Relaxed structures: GeSe on SnS

In the stack, the two sheets are strained by up to about 3% to share a cell.

The stack (Ge24S24Se24Sn24), relaxed in r2SCAN+rVV10:
96
Lattice="13.6867 0 0 4.5981 15.1615 0 0 0 22.7515" pbc="T T F"
Sn 2.874 1.195 7.004
Sn 12.378 2.465 6.991
Sn 8.186 3.731 7.016
Sn 4.016 4.994 7.009
Sn 13.537 6.251 7.02
Sn 9.351 7.521 7.012
Sn 5.166 8.793 7.023
Sn 14.683 10.047 7.025
Sn 10.52 11.307 7.014
Sn 6.322 12.57 7.017
Sn 15.817 13.828 6.998
Sn 11.649 15.095 7.023
S 13.475 0.057 7.367
S 9.293 1.334 7.409
S 5.114 2.59 7.414
S 14.636 3.839 7.409
S 10.439 5.11 7.395
S 6.264 6.386 7.367
S 15.777 7.64 7.424
S 11.606 8.892 7.389
S 7.424 10.166 7.377
S 16.918 11.438 7.418
S 12.756 12.698 7.411
S 8.57 13.953 7.427
S 2.459 1.306 9.543
S 11.994 2.583 9.53
S 15.409 13.984 9.542
S 6.649 0.061 9.573
S 7.769 3.86 9.565
S 3.617 5.125 9.561
S 13.13 6.338 9.562
S 8.935 7.637 9.562
S 4.756 8.927 9.582
S 14.258 10.163 9.574
S 10.122 11.424 9.562
S 5.901 12.693 9.564
Sn 9.723 1.223 9.947
Sn 1.391 3.726 9.939
Sn 10.875 4.976 9.93
Sn 6.672 6.267 9.914
Sn 12.022 8.756 9.94
Sn 7.846 10.063 9.926
Sn 4.784 15.096 9.908
Sn 5.536 2.46 9.955
Sn 2.519 7.533 9.97
Sn 3.638 11.324 9.986
Sn 13.159 12.58 9.973
Sn 8.99 13.829 9.974
Ge 5.148 0.19 13.141
Ge 9.719 3.964 13.139
Ge 5.162 7.733 13.147
Ge 14.293 7.758 13.097
Ge 14.326 11.547 13.144
Ge 0.575 0.187 13.227
Ge 9.705 0.157 13.177
Ge 5.161 3.962 13.153
Ge 14.251 3.952 13.171
Ge 9.726 7.761 13.158
Ge 5.183 11.545 13.154
Ge 9.725 11.549 13.154
Se 11.445 2.046 13.261
Se 2.327 2.078 13.257
Se 6.909 2.068 13.262
Se 2.311 5.84 13.257
Se 6.914 5.851 13.333
Se 11.462 5.86 13.303
Se 6.887 9.624 13.316
Se 16.045 9.643 13.255
Se 11.462 9.669 13.321
Se 6.912 13.443 13.256
Se 11.455 13.44 13.259
Se 16.071 13.439 13.26
Se 4.583 0.172 15.613
Se 4.599 3.958 15.63
Se 9.178 3.955 15.632
Se 4.593 7.734 15.615
Se 9.179 7.754 15.634
Se 13.739 7.758 15.588
Se 4.618 11.537 15.617
Se 9.164 11.541 15.626
Se 13.745 11.557 15.614
Se 9.148 0.164 15.662
Se 13.718 0.173 15.718
Ge 2.857 2.074 15.732
Ge 7.435 2.075 15.744
Se 13.716 3.953 15.692
Ge 2.859 5.842 15.737
Ge 16.569 9.643 15.735
Ge 7.447 13.445 15.733
Ge 12.012 13.44 15.741
Ge 16.58 13.44 15.742
Ge 11.982 2.067 15.753
Ge 7.457 5.852 15.8
Ge 12.009 5.862 15.778
Ge 7.45 9.64 15.789
Ge 12.022 9.653 15.784
